Relaxed surfaces of IrBiS (P213)

Miller indices refer to the conventional cell with roughly a = 6.2 Å. A slab's termination, or an adsorbate's site, needn't be the most stable one. Unless it was free, the lattice is the bulk crystal's, which may come from another functional.

A (210) slab (32 Bi, 32 Ir and 32 S atoms), relaxed in r2SCAN:
96
Lattice="12.3703 0 0 0 13.8304 0 0 0 25.4043" pbc="T T F"
Bi 4.065 1.657 7.788
Bi 10.25 1.657 7.788
Bi 0.03 4.891 8.038
Bi 6.215 4.891 8.038
S 3.689 11.986 7.976
S 9.874 11.986 7.976
S 1.311 0.404 8.125
S 7.496 0.404 8.125
S 5.279 8.718 8.249
S 11.464 8.718 8.249
Ir 3.215 9.783 8.43
Ir 9.4 9.783 8.43
Ir 5.557 13.23 8.524
Ir 11.742 13.23 8.524
Bi 2.278 7.218 8.569
Bi 8.463 7.218 8.569
Bi 0.695 10.754 8.817
Bi 6.88 10.754 8.817
S 2.219 3.546 8.99
S 8.404 3.546 8.99
Ir 0.186 2.163 9.083
Ir 6.371 2.163 9.083
Ir 3.037 13.586 9.634
Ir 9.223 13.586 9.634
Ir 6.024 6.988 9.824
Ir 12.209 6.988 9.824
S 3.739 6.488 10.71
S 9.924 6.488 10.71
Bi 3.871 9.936 10.939
Bi 10.056 9.936 10.939
S 5.345 3.134 10.977
S 11.53 3.134 10.977
Ir 3.142 4.131 11.104
Ir 9.327 4.131 11.104
Bi 5.293 13.412 11.135
Bi 11.478 13.412 11.135
Bi 2.248 1.644 11.528
Bi 8.434 1.644 11.528
Ir 0.124 10.938 11.458
Ir 6.309 10.938 11.458
S 2.314 12.008 11.509
S 8.499 12.008 11.509
Bi 0.73 5.179 11.588
Bi 6.915 5.179 11.588
S 0.666 8.531 11.56
S 6.851 8.531 11.56
Ir 2.904 8.015 12.504
Ir 9.089 8.015 12.504
Ir 5.997 1.57 12.761
Ir 12.182 1.57 12.761
S 3.758 1.054 13.705
S 9.944 1.054 13.705
Bi 3.822 4.406 13.677
Bi 10.007 4.406 13.677
Bi 5.341 7.941 13.737
Bi 11.526 7.941 13.737
S 5.407 11.407 13.756
S 11.592 11.407 13.756
Ir 3.217 12.478 13.807
Ir 9.402 12.478 13.807
Bi 2.201 10.004 14.13
Bi 8.386 10.004 14.13
Ir 0.049 5.454 14.162
Ir 6.234 5.454 14.162
S 2.253 6.451 14.288
S 8.438 6.451 14.288
Bi 0.778 13.479 14.327
Bi 6.963 13.479 14.327
S 0.647 3.097 14.555
S 6.832 3.097 14.555
Ir 2.931 2.597 15.441
Ir 9.116 2.597 15.441
Ir 6.13 9.83 15.632
Ir 12.315 9.83 15.632
Ir 3.279 7.422 16.183
Ir 9.464 7.422 16.183
S 5.312 6.039 16.275
S 11.497 6.039 16.275
Bi 3.787 12.661 16.448
Bi 9.973 12.661 16.448
Bi 5.37 2.367 16.696
Bi 11.555 2.367 16.696
Ir 2.464 10.186 16.741
Ir 8.65 10.186 16.741
Ir 0.122 13.633 16.835
Ir 6.307 13.633 16.835
S 2.186 0.867 17.016
S 8.371 0.867 17.016
S 4.403 9.181 17.14
S 10.588 9.181 17.14
Bi 3.122 4.695 17.227
Bi 9.307 4.695 17.227
S 0.597 11.429 17.289
S 6.782 11.429 17.289
Bi 0.972 7.928 17.477
Bi 7.157 7.928 17.477
